Relaxed surfaces of ScHf5C6 (C2/m)

Miller indices refer to the conventional cell with roughly a = 5.7 Å, b = 9.9 Å, c = 5.7 Å, beta = 109.5°. A slab's termination, or an adsorbate's site, needn't be the most stable one. Unless it was free, the lattice is the bulk crystal's, which may come from another functional.

A (131) slab with H added as an adsorbate (24 C, 1 H, 20 Hf and 4 Sc atoms), relaxed in r2SCAN with the first 24 atoms held:
49
Lattice="7.3395 0 0 2.9359 8.81 0 0 0 22.0098" pbc="T T F"
C 6.228 0.365 6.292
C 1.828 1.795 6.291
Hf 6.975 2.573 6.338
C 4.808 3.286 6.286
Sc 2.57 4.037 6.287
C 7.671 4.793 6.294
C 3.318 6.28 6.292
C 6.245 7.712 6.252
Hf 4.036 1.1 6.352
Hf 5.505 5.509 6.35
Hf 8.432 6.975 6.356
Hf 4.044 8.443 6.358
Hf 6.236 0.371 8.62
C 4.045 1.125 8.584
Hf 1.832 1.846 8.613
C 6.98 2.571 8.552
Hf 4.764 3.307 8.604
C 2.566 4.034 8.624
Hf 7.714 4.768 8.607
C 5.497 5.482 8.582
Hf 3.306 6.231 8.6
C 8.458 6.966 8.577
Sc 6.241 7.707 8.619
C 4.016 8.455 8.588
C 6.232 0.34 10.936
Hf 4.036 1.101 10.891
C 1.856 1.824 10.917
Sc 6.968 2.573 10.88
C 4.753 3.312 10.929
Hf 2.566 4.045 10.907
C 7.716 4.802 10.939
Hf 5.498 5.509 10.902
C 3.301 6.245 10.89
Hf 8.452 6.97 10.902
Hf 4.035 8.437 10.891
C 6.244 7.704 10.973
Hf 6.248 0.418 13.14
Hf 1.824 1.839 13.145
Hf 4.769 3.304 13.146
Hf 7.687 4.724 13.143
C 4.049 1.103 13.214
C 2.555 3.996 13.215
C 5.54 5.482 13.207
Sc 3.33 6.227 13.197
Hf 6.189 7.724 13.16
C 4.043 8.48 13.219
C 6.971 2.564 13.251
C 8.421 6.981 13.281
H 8.675 6.945 14.374

A (131) slab with N added as an adsorbate (24 C, 20 Hf, 1 N and 4 Sc atoms), relaxed in r2SCAN with the first 24 atoms held:
49
Lattice="7.3395 0 0 2.9359 8.81 0 0 0 22.0098" pbc="T T F"
C 6.228 0.365 6.292
C 1.828 1.795 6.291
Hf 6.975 2.573 6.338
C 4.808 3.286 6.286
Sc 2.57 4.037 6.287
C 7.671 4.793 6.294
C 3.318 6.28 6.292
C 6.245 7.712 6.252
Hf 4.036 1.1 6.352
Hf 5.505 5.509 6.35
Hf 8.432 6.975 6.356
Hf 4.044 8.443 6.358
Hf 6.236 0.371 8.62
C 4.045 1.125 8.584
Hf 1.832 1.846 8.613
C 6.98 2.571 8.552
Hf 4.764 3.307 8.604
C 2.566 4.034 8.624
Hf 7.714 4.768 8.607
C 5.497 5.482 8.582
Hf 3.306 6.231 8.6
C 8.458 6.966 8.577
Sc 6.241 7.707 8.619
C 4.016 8.455 8.588
Hf 8.466 6.978 10.832
Hf 4.017 8.425 10.834
C 6.235 0.339 10.946
Hf 3.998 1.101 10.871
C 1.834 1.803 10.943
Sc 6.971 2.59 10.858
C 4.757 3.314 10.928
Hf 2.567 4.04 10.88
C 7.735 4.816 10.949
Hf 5.536 5.51 10.891
C 3.297 6.259 10.913
C 6.237 7.706 11.026
Hf 6.109 0.627 13.111
Hf 1.809 1.877 13.144
Hf 4.775 3.314 13.115
C 3.955 1.108 13.239
C 2.558 3.928 13.219
Hf 7.737 4.708 13.157
C 5.638 5.493 13.24
Sc 3.451 5.969 13.194
Hf 6.239 7.698 13.201
C 6.967 2.634 13.261
C 8.702 7.103 13.503
C 3.813 8.29 13.488
N 2.586 7.7 13.826

A (131) slab with N added as an adsorbate (24 C, 20 Hf, 1 N and 4 Sc atoms), relaxed in r2SCAN with the first 24 atoms held:
49
Lattice="7.3395 0 0 2.9359 8.81 0 0 0 22.0098" pbc="T T F"
C 6.228 0.365 6.292
C 1.828 1.795 6.291
Hf 6.975 2.573 6.338
C 4.808 3.286 6.286
Sc 2.57 4.037 6.287
C 7.671 4.793 6.294
C 3.318 6.28 6.292
C 6.245 7.712 6.252
Hf 4.036 1.1 6.352
Hf 5.505 5.509 6.35
Hf 8.432 6.975 6.356
Hf 4.044 8.443 6.358
Hf 6.236 0.371 8.62
C 4.045 1.125 8.584
Hf 1.832 1.846 8.613
C 6.98 2.571 8.552
Hf 4.764 3.307 8.604
C 2.566 4.034 8.624
Hf 7.714 4.768 8.607
C 5.497 5.482 8.582
Hf 3.306 6.231 8.6
C 8.458 6.966 8.577
Sc 6.241 7.707 8.619
C 4.016 8.455 8.588
Hf 8.437 6.962 10.839
Hf 4.046 1.102 10.886
C 1.866 1.83 10.914
Sc 6.974 2.57 10.866
C 4.756 3.318 10.934
Hf 2.571 4.052 10.907
C 7.706 4.797 10.948
Hf 5.507 5.508 10.899
C 3.288 6.252 10.918
Hf 4.027 8.436 10.893
C 6.239 0.335 10.958
C 6.244 7.702 10.984
Hf 1.866 1.849 13.123
Hf 4.763 3.31 13.137
Hf 6.293 0.506 13.172
C 4.068 1.119 13.22
C 6.986 2.58 13.242
C 2.572 4.011 13.228
Hf 7.679 4.635 13.155
Sc 3.41 6.203 13.245
C 8.404 6.933 13.213
Hf 6.142 7.77 13.163
C 4.103 8.501 13.198
C 5.57 5.506 13.252
N 8.873 7.27 14.297

A (131) slab (24 C, 20 Hf and 4 Sc atoms), relaxed in r2SCAN with the first 24 atoms held:
48
Lattice="7.3395 0 0 2.9359 8.81 0 0 0 22.0098" pbc="T T F"
C 6.228 0.365 6.292
C 1.828 1.795 6.291
Hf 6.975 2.573 6.338
C 4.808 3.286 6.286
Sc 2.57 4.037 6.287
C 7.671 4.793 6.294
C 3.318 6.28 6.292
C 6.245 7.712 6.252
Hf 4.036 1.1 6.352
Hf 5.505 5.509 6.35
Hf 8.432 6.975 6.356
Hf 4.044 8.443 6.358
Hf 6.236 0.371 8.62
C 4.045 1.125 8.584
Hf 1.832 1.846 8.613
C 6.98 2.571 8.552
Hf 4.764 3.307 8.604
C 2.566 4.034 8.624
Hf 7.714 4.768 8.607
C 5.497 5.482 8.582
Hf 3.306 6.231 8.6
C 8.458 6.966 8.577
Sc 6.241 7.707 8.619
C 4.016 8.455 8.588
C 6.232 0.344 10.926
Hf 4.041 1.097 10.891
C 1.857 1.824 10.921
Sc 6.972 2.572 10.892
C 4.754 3.313 10.933
Hf 2.566 4.048 10.91
C 7.716 4.796 10.928
Hf 5.498 5.511 10.904
C 3.307 6.244 10.885
Hf 8.448 6.971 10.908
Hf 4.041 8.433 10.898
C 6.232 7.707 10.956
Hf 6.239 0.368 13.159
C 4.05 1.102 13.22
Hf 1.828 1.836 13.152
Hf 4.781 3.303 13.154
C 2.555 3.998 13.218
Hf 7.708 4.77 13.161
C 5.543 5.484 13.217
Sc 3.302 6.241 13.224
C 8.404 6.991 13.224
Hf 6.236 7.705 13.173
C 4.046 8.483 13.22
C 6.968 2.566 13.261
